Relaxed crystal structures

MoGeBi (I4/mmm), relaxed in r2SCAN+rVV10:
{"group": "I4/mmm", "cell": {"a": 3.144, "c": 27.56}, "sites": [["Mo", "4e", 0, 0, 0.2231], ["Ge", "4e", 0, 0, 0.3309], ["Bi", "4e", 0, 0, 0.4331]]}

MoGeBi (P4/nmm), relaxed in r2SCAN+rVV10:
{"group": "P4/nmm", "origin": 2, "cell": {"a": 3.611, "c": 9.576}, "sites": [["Ge", "2a", 0.75, 0.25, 0], ["Mo", "2c", 0.25, 0.25, 0.1967], ["Bi", "2c", 0.25, 0.25, 0.6514]]}

MoGe (P4/nmm), no spin, relaxed in r2SCAN+rVV10:
{"group": "P4/nmm", "origin": 2, "cell": {"a": 3.262, "c": 5.642}, "sites": [["Mo", "2c", 0.25, 0.25, 0.1412], ["Ge", "2c", 0.25, 0.25, 0.6359]]}

MoGeBi (I4/mmm), relaxed in r2SCAN+rVV10:
{"group": "I4/mmm", "cell": {"a": 3.306, "c": 23.72}, "sites": [["Bi", "4e", 0, 0, 0.0855], ["Mo", "4e", 0, 0, 0.3325], ["Ge", "4e", 0, 0, 0.2182]]}

MoGeBi (C2/m), relaxed in r2SCAN+rVV10:
{"group": "C2/m", "cell": {"a": 4.59, "b": 4.59, "c": 158.868, "beta": 89.24}, "sites": [["Mo", "4i", 0.2477, 0, 0.005], ["Mo", "4i", 0.2316, 0, 0.0407], ["Mo", "4i", 0.2155, 0, 0.0764], ["Mo", "4i", 0.1993, 0, 0.1122], ["Mo", "4i", 0.1831, 0, 0.1478], ["Mo", "4i", 0.1667, 0, 0.1837], ["Mo", "4i", 0.1505, 0, 0.2192], ["Mo", "4i", 0.7362, 0, 0.0307], ["Mo", "4i", 0.72, 0, 0.0664], ["Mo", "4i", 0.7039, 0, 0.1021], ["Mo", "4i", 0.6876, 0, 0.1378], ["Mo", "4i", 0.6714, 0, 0.1734], ["Mo", "4i", 0.6549, 0, 0.2095], ["Ge", "4i", 0.7441, 0, 0.013], ["Ge", "4i", 0.728, 0, 0.0487], ["Ge", "4i", 0.7119, 0, 0.0844], ["Ge", "4i", 0.6957, 0, 0.1201], ["Ge", "4i", 0.6794, 0, 0.1558], ["Ge", "4i", 0.6632, 0, 0.1915], ["Ge", "4i", 0.6465, 0, 0.2277], ["Ge", "4i", 0.2397, 0, 0.0227], ["Ge", "4i", 0.2236, 0, 0.0584], ["Ge", "4i", 0.2075, 0, 0.0941], ["Ge", "4i", 0.1913, 0, 0.1298], ["Ge", "4i", 0.175, 0, 0.1656], ["Ge", "4i", 0.1587, 0, 0.2013], ["Bi", "4i", 0.639, 0, 0.2456], ["Bi", "4i", 0.6172, 0, 0.2671], ["Bi", "4i", 0.6087, 0, 0.2867], ["Bi", "4i", 0.5969, 0, 0.3076], ["Bi", "4i", 0.5867, 0, 0.3275], ["Bi", "4i", 0.576, 0, 0.348], ["Bi", "4i", 0.5656, 0, 0.3682], ["Bi", "4i", 0.5554, 0, 0.3885], ["Bi", "4i", 0.5451, 0, 0.4088], ["Bi", "4i", 0.5351, 0, 0.4291], ["Bi", "4i", 0.5248, 0, 0.4493], ["Bi", "4i", 0.5152, 0, 0.4696], ["Bi", "4i", 0.505, 0, 0.4899]]}

MoGe (Pnma), no spin, relaxed in r2SCAN+rVV10:
{"group": "Pnma", "cell": {"a": 5.998, "b": 3.235, "c": 6.589}, "sites": [["Mo", "4c", 0.0066, 0.25, 0.1719], ["Ge", "4c", 0.1697, 0.25, 0.5619]]}

MoGeBi (Cccm), relaxed in r2SCAN+rVV10:
{"group": "Cccm", "cell": {"a": 4.601, "b": 148.496, "c": 4.583}, "sites": [["Mo", "8l", 0.2492, 0.1007, 0], ["Mo", "8l", 0.25, 0.0245, 0], ["Mo", "8l", 0.25, 0.0628, 0], ["Mo", "8l", 0.25, 0.5137, 0], ["Mo", "8l", 0.25, 0.5518, 0], ["Mo", "8l", 0.2495, 0.9096, 0], ["Ge", "8l", 0.2491, 0.8901, 0], ["Ge", "8l", 0.25, 0.0052, 0], ["Ge", "8l", 0.25, 0.0434, 0], ["Ge", "8l", 0.2498, 0.4184, 0], ["Ge", "8l", 0.25, 0.533, 0], ["Ge", "8l", 0.25, 0.5711, 0], ["Bi", "8l", 0.2183, 0.6958, 0], ["Bi", "8l", 0.2191, 0.7392, 0], ["Bi", "8l", 0.22, 0.6522, 0], ["Bi", "8l", 0.2204, 0.7828, 0], ["Bi", "8l", 0.2205, 0.8709, 0], ["Bi", "8l", 0.2217, 0.8268, 0]]}

MoGe (P4/mmm), no spin, relaxed in r2SCAN+rVV10:
{"group": "P4/mmm", "cell": {"a": 3.27, "c": 11.27}, "sites": [["Mo", "1a", 0, 0, 0], ["Mo", "2h", 0.5, 0.5, 0.1377], ["Ge", "2g", 0, 0, 0.2486], ["Ge", "2h", 0.5, 0.5, 0.3813], ["Mo", "1b", 0, 0, 0.5]]}

MoGeBi (P-4m2), relaxed in r2SCAN+rVV10:
{"group": "P-4m2", "cell": {"a": 3.26, "c": 156.345}, "sites": [["Ge", "2g", 0, 0.5, 0.0049], ["Ge", "2g", 0, 0.5, 0.041], ["Ge", "2g", 0, 0.5, 0.0772], ["Ge", "2g", 0, 0.5, 0.1133], ["Ge", "2g", 0, 0.5, 0.1494], ["Ge", "2g", 0, 0.5, 0.1855], ["Ge", "2g", 0, 0.5, 0.2215], ["Ge", "2g", 0.5, 0, 0.0312], ["Ge", "2g", 0.5, 0, 0.0673], ["Ge", "2g", 0.5, 0, 0.1035], ["Ge", "2g", 0.5, 0, 0.1396], ["Ge", "2g", 0.5, 0, 0.1757], ["Ge", "2g", 0.5, 0, 0.2119], ["Mo", "2g", 0.5, 0, 0.013], ["Mo", "2g", 0.5, 0, 0.0491], ["Mo", "2g", 0.5, 0, 0.0852], ["Mo", "2g", 0.5, 0, 0.1213], ["Mo", "2g", 0.5, 0, 0.1575], ["Mo", "2g", 0.5, 0, 0.1937], ["Mo", "2g", 0.5, 0, 0.2291], ["Mo", "2g", 0, 0.5, 0.0232], ["Mo", "2g", 0, 0.5, 0.0593], ["Mo", "2g", 0, 0.5, 0.0954], ["Mo", "2g", 0, 0.5, 0.1316], ["Mo", "2g", 0, 0.5, 0.1677], ["Mo", "2g", 0, 0.5, 0.2038], ["Bi", "2g", 0, 0.5, 0.2417], ["Bi", "2e", 0, 0, 0.2635], ["Bi", "2e", 0, 0, 0.2832], ["Bi", "2e", 0, 0, 0.3047], ["Bi", "2e", 0, 0, 0.3248], ["Bi", "2e", 0, 0, 0.3457], ["Bi", "2e", 0, 0, 0.3661], ["Bi", "2e", 0, 0, 0.3868], ["Bi", "2e", 0, 0, 0.4073], ["Bi", "2e", 0, 0, 0.428], ["Bi", "2e", 0, 0, 0.4485], ["Bi", "2e", 0, 0, 0.4691], ["Bi", "2e", 0, 0, 0.4897]]}

MoGeBi (Pm), relaxed in r2SCAN+rVV10:
{"group": "Pm", "cell": {"a": 4.797, "b": 4.712, "c": 74.53, "beta": 91.92}, "sites": [["Ge", "1a", 0, 0, 0], ["Mo", "1b", 0.2445, 0.5, 0.0003], ["Mo", "1b", 0.7543, 0.5, 0.0002], ["Mo", "1a", 0.5065, 0, 0.0154], ["Ge", "1b", 0.5156, 0.5, 0.0332], ["Mo", "2c", 0.0157, 0.2495, 0.0336], ["Mo", "1a", 0.5242, 0, 0.0496], ["Ge", "1a", 0.0328, 0, 0.067], ["Mo", "1b", 0.2844, 0.5, 0.0671], ["Mo", "1b", 0.7823, 0.5, 0.0671], ["Mo", "1a", 0.5414, 0, 0.0841], ["Ge", "1b", 0.5552, 0.5, 0.101], ["Mo", "2c", 0.0525, 0.2499, 0.1007], ["Mo", "1a", 0.567, 0, 0.1182], ["Ge", "1a", 0.073, 0, 0.1338], ["Mo", "1b", 0.3197, 0.5, 0.1338], ["Mo", "1b", 0.82, 0.5, 0.1361], ["Mo", "1a", 0.5707, 0, 0.1528], ["Ge", "1a", 0.0264, 0, 0.1687], ["Ge", "1b", 0.4117, 0.5, 0.1684], ["Mo", "1a", 0.4271, 0, 0.1891], ["Mo", "1b", -0.0767, 0.5, 0.1863], ["Ge", "1a", -0.0637, 0, 0.2047], ["Ge", "1b", 0.4331, 0.5, 0.205], ["Ge", "1a", 0.4455, 0, 0.2247], ["Ge", "1b", -0.0568, 0.5, 0.224], ["Mo", "1a", -0.0462, 0, 0.242], ["Mo", "1b", 0.4542, 0.5, 0.2422], ["Ge", "1a", 0.463, 0, 0.2599], ["Ge", "1b", -0.0372, 0.5, 0.2596], ["Ge", "1a", -0.027, 0, 0.2789], ["Ge", "1b", 0.4727, 0.5, 0.2789], ["Mo", "1a", 0.4821, 0, 0.2967], ["Mo", "1b", -0.0182, 0.5, 0.2967], ["Ge", "1a", -0.0088, 0, 0.3143], ["Ge", "1b", 0.491, 0.5, 0.3143], ["Ge", "1a", 0.5013, 0, 0.3336], ["Ge", "1b", 0.0009, 0.5, 0.3336], ["Mo", "1a", 0.0099, 0, 0.3512], ["Mo", "1b", 0.5106, 0.5, 0.3513], ["Ge", "1a", 0.5199, 0, 0.369], ["Ge", "1b", 0.0192, 0.5, 0.369], ["Ge", "1a", 0.0302, 0, 0.388], ["Ge", "1b", 0.5287, 0.5, 0.388], ["Mo", "1a", 0.5395, 0, 0.4052], ["Mo", "1b", 0.0372, 0.5, 0.4052], ["Ge", "1a", 0.052, 0, 0.4233], ["Ge", "1b", 0.5436, 0.5, 0.4233], ["Bi", "1a", 0.105, 0, 0.461], ["Bi", "1b", 0.5204, 0.5, 0.4613], ["Bi", "1a", 1.0351, 0, 0.5071], ["Bi", "1b", 0.6206, 0.5, 0.507], ["Bi", "1a", 0.1304, 0, 0.5485], ["Bi", "1b", 0.5481, 0.5, 0.5489], ["Bi", "1a", 1.057, 0, 0.5937], ["Bi", "1b", 0.6459, 0.5, 0.5933], ["Bi", "1a", 0.1501, 0, 0.6356], ["Bi", "1b", 0.5658, 0.5, 0.636], ["Bi", "1a", 1.0692, 0, 0.68], ["Bi", "1b", 0.6572, 0.5, 0.6791], ["Bi", "1a", 0.1567, 0, 0.7223], ["Bi", "1b", 0.5712, 0.5, 0.7227], ["Bi", "1a", 1.0711, 0, 0.7663], ["Bi", "1b", 0.6586, 0.5, 0.7652], ["Bi", "1a", 0.1517, 0, 0.809], ["Bi", "1b", 0.5673, 0.5, 0.8093], ["Bi", "1a", 1.0662, 0, 0.8526], ["Bi", "1b", 0.6546, 0.5, 0.8512], ["Bi", "1a", 0.1405, 0, 0.8959], ["Bi", "1b", 0.5592, 0.5, 0.8963], ["Bi", "1a", 1.0475, 0, 0.9385], ["Bi", "1b", 0.6361, 0.5, 0.9374], ["Bi", "1a", 0.4915, 0, 0.9747]]}

MoGe2 (I4/mmm), no spin, relaxed in r2SCAN+rVV10:
{"group": "I4/mmm", "cell": {"a": 3.309, "c": 8.172}, "sites": [["Mo", "2a", 0, 0, 0], ["Ge", "4e", 0, 0, 0.3382]]}

MoGeBi (Pnma), relaxed in r2SCAN+rVV10:
{"group": "Pnma", "cell": {"a": 8.205, "b": 4.405, "c": 7.055}, "sites": [["Bi", "4c", -0.0792, 0.25, 0.6553], ["Mo", "4c", 0.0871, 0.25, 0.0367], ["Ge", "4c", 0.8123, 0.25, 0.2011]]}

MoGeBi (Ama2), relaxed in r2SCAN+rVV10:
{"group": "Ama2", "cell": {"a": 4.606, "b": 4.625, "c": 157.728}, "sites": [["Mo", "4b", 0.25, 0.249, 0], ["Mo", "4b", 0.25, 0.2492, 0.2139], ["Mo", "4b", 0.25, 0.25, 0.0351], ["Mo", "4b", 0.25, 0.25, 0.071], ["Mo", "4b", 0.25, 0.25, 0.1067], ["Mo", "4b", 0.25, 0.25, 0.1424], ["Mo", "4b", 0.25, 0.25, 0.1784], ["Mo", "4b", 0.25, 0.25, 0.5252], ["Mo", "4b", 0.25, 0.25, 0.5608], ["Mo", "4b", 0.25, 0.25, 0.5966], ["Mo", "4b", 0.25, 0.25, 0.6324], ["Mo", "4b", 0.25, 0.25, 0.6681], ["Mo", "4b", 0.25, 0.2505, 0.7043], ["Ge", "4b", 0.25, 0.2494, 0.5076], ["Ge", "4b", 0.25, 0.2499, 0.017], ["Ge", "4b", 0.25, 0.25, 0.0529], ["Ge", "4b", 0.25, 0.25, 0.0886], ["Ge", "4b", 0.25, 0.25, 0.1244], ["Ge", "4b", 0.25, 0.25, 0.1602], ["Ge", "4b", 0.25, 0.2502, 0.196], ["Ge", "4b", 0.25, 0.25, 0.5432], ["Ge", "4b", 0.25, 0.25, 0.5789], ["Ge", "4b", 0.25, 0.25, 0.6147], ["Ge", "4b", 0.25, 0.25, 0.6505], ["Ge", "4b", 0.25, 0.25, 0.6862], ["Ge", "4b", 0.25, 0.2509, 0.7225], ["Bi", "4b", 0.25, 0.216, 0.9257], ["Bi", "4b", 0.25, 0.2165, 0.8032], ["Bi", "4b", 0.25, 0.2171, 0.844], ["Bi", "4b", 0.25, 0.2169, 0.8849], ["Bi", "4b", 0.25, 0.2181, 0.7622], ["Bi", "4b", 0.25, 0.2184, 0.9665], ["Bi", "4b", 0.25, 0.248, 0.4876], ["Bi", "4b", 0.25, 0.2791, 0.947], ["Bi", "4b", 0.25, 0.2802, 0.7821], ["Bi", "4b", 0.25, 0.2814, 0.7406], ["Bi", "4b", 0.25, 0.281, 0.9056], ["Bi", "4b", 0.25, 0.2815, 0.8234], ["Bi", "4b", 0.25, 0.2821, 0.8645]]}

MoGeBi (P2/c), relaxed in r2SCAN+rVV10:
{"group": "P2/c", "cell": {"a": 51.867, "b": 3.29, "c": 9.174, "beta": 89.74}, "sites": [["Mo", "4g", 0.0274, 0.25, 0.1802], ["Mo", "4g", 0.0592, 0.2501, 0.86], ["Mo", "4g", 0.0907, 0.2502, 0.178], ["Mo", "4g", 0.1461, 0.2501, 0.3148], ["Mo", "4g", 0.1768, 0.2495, 0.6287], ["Mo", "4g", 0.2101, 0.2492, 0.3001], ["Ge", "4g", 0.0102, 0.25, 0.8949], ["Ge", "4g", 0.0591, 0.2499, 0.5666], ["Ge", "4g", 0.1083, 0.2501, 0.8913], ["Ge", "4g", 0.1283, 0.2499, 0.6017], ["Ge", "4g", 0.1789, 0.2504, 0.92], ["Ge", "4g", 0.2252, 0.2523, 0.5885], ["Bi", "4g", 0.2568, 0.2432, 0.8572], ["Bi", "4g", 0.3023, 0.119, 0.61], ["Bi", "4g", 0.3433, -0.0849, 0.3503], ["Bi", "4g", 0.3902, -0.0043, 0.6251], ["Bi", "4g", 0.432, 0.0064, 0.3578], ["Bi", "4g", 0.4791, -0.0011, 0.634]]}

MoGe (Cmcm), no spin, relaxed in r2SCAN+rVV10:
{"group": "Cmcm", "cell": {"a": 3.317, "b": 9.14, "c": 12.246}, "sites": [["Mo", "8f", 0, 0.9311, 0.1159], ["Mo", "4c", 0, 0.6133, 0.25], ["Ge", "8f", 0, 0.6454, 0.0427], ["Ge", "4c", 0, 0.3193, 0.25]]}

MoGeBi (C2/m), no spin, relaxed in r2SCAN+rVV10:
{"group": "C2/m", "cell": {"a": 9.111, "b": 3.328, "c": 100.716, "beta": 89.82}, "sites": [["Ge", "4i", 0.6453, 0, 0.0052], ["Ge", "4i", 0.3184, 0, 0.0304], ["Ge", "4i", 0.6435, 0, 0.0556], ["Ge", "4i", 0.3522, 0, 0.0659], ["Ge", "4i", 0.6773, 0, 0.0912], ["Ge", "4i", 0.3503, 0, 0.1163], ["Ge", "4i", 0.6408, 0, 0.1267], ["Ge", "4i", 0.3133, 0, 0.1519], ["Ge", "4i", 0.6379, 0, 0.1772], ["Ge", "4i", 0.348, 0, 0.1874], ["Ge", "4i", 0.6668, 0, 0.2135], ["Ge", "4i", 0.338, 0, 0.2371], ["Mo", "4i", 0.9306, 0, 0.0141], ["Mo", "4i", 0.6127, 0, 0.0304], ["Mo", "4i", 0.9295, 0, 0.0467], ["Mo", "4i", 0.0663, 0, 0.0748], ["Mo", "4i", 0.3831, 0, 0.0911], ["Mo", "4i", 0.065, 0, 0.1074], ["Mo", "4i", 0.926, 0, 0.1356], ["Mo", "4i", 0.6075, 0, 0.152], ["Mo", "4i", 0.9244, 0, 0.1681], ["Mo", "4i", 0.0617, 0, 0.1966], ["Mo", "4i", 0.3745, 0, 0.2123], ["Mo", "4i", 0.0499, 0, 0.2296], ["Bi", "4i", 0.605, 0, 0.2536], ["Bi", "4i", 0.3506, 0, 0.2765], ["Bi", "4i", 0.072, 0, 0.297], ["Bi", "4i", 0.8058, 0, 0.3187], ["Bi", "4i", 0.5312, 0, 0.3399], ["Bi", "4i", 0.2636, 0, 0.3614], ["Bi", "4i", 0.9902, 0, 0.3826], ["Bi", "4i", 0.7201, 0, 0.404], ["Bi", "4i", 0.4488, 0, 0.4254], ["Bi", "4i", 0.1774, 0, 0.4466], ["Bi", "4i", 0.907, 0, 0.4681], ["Bi", "4i", 0.6348, 0, 0.4892]]}
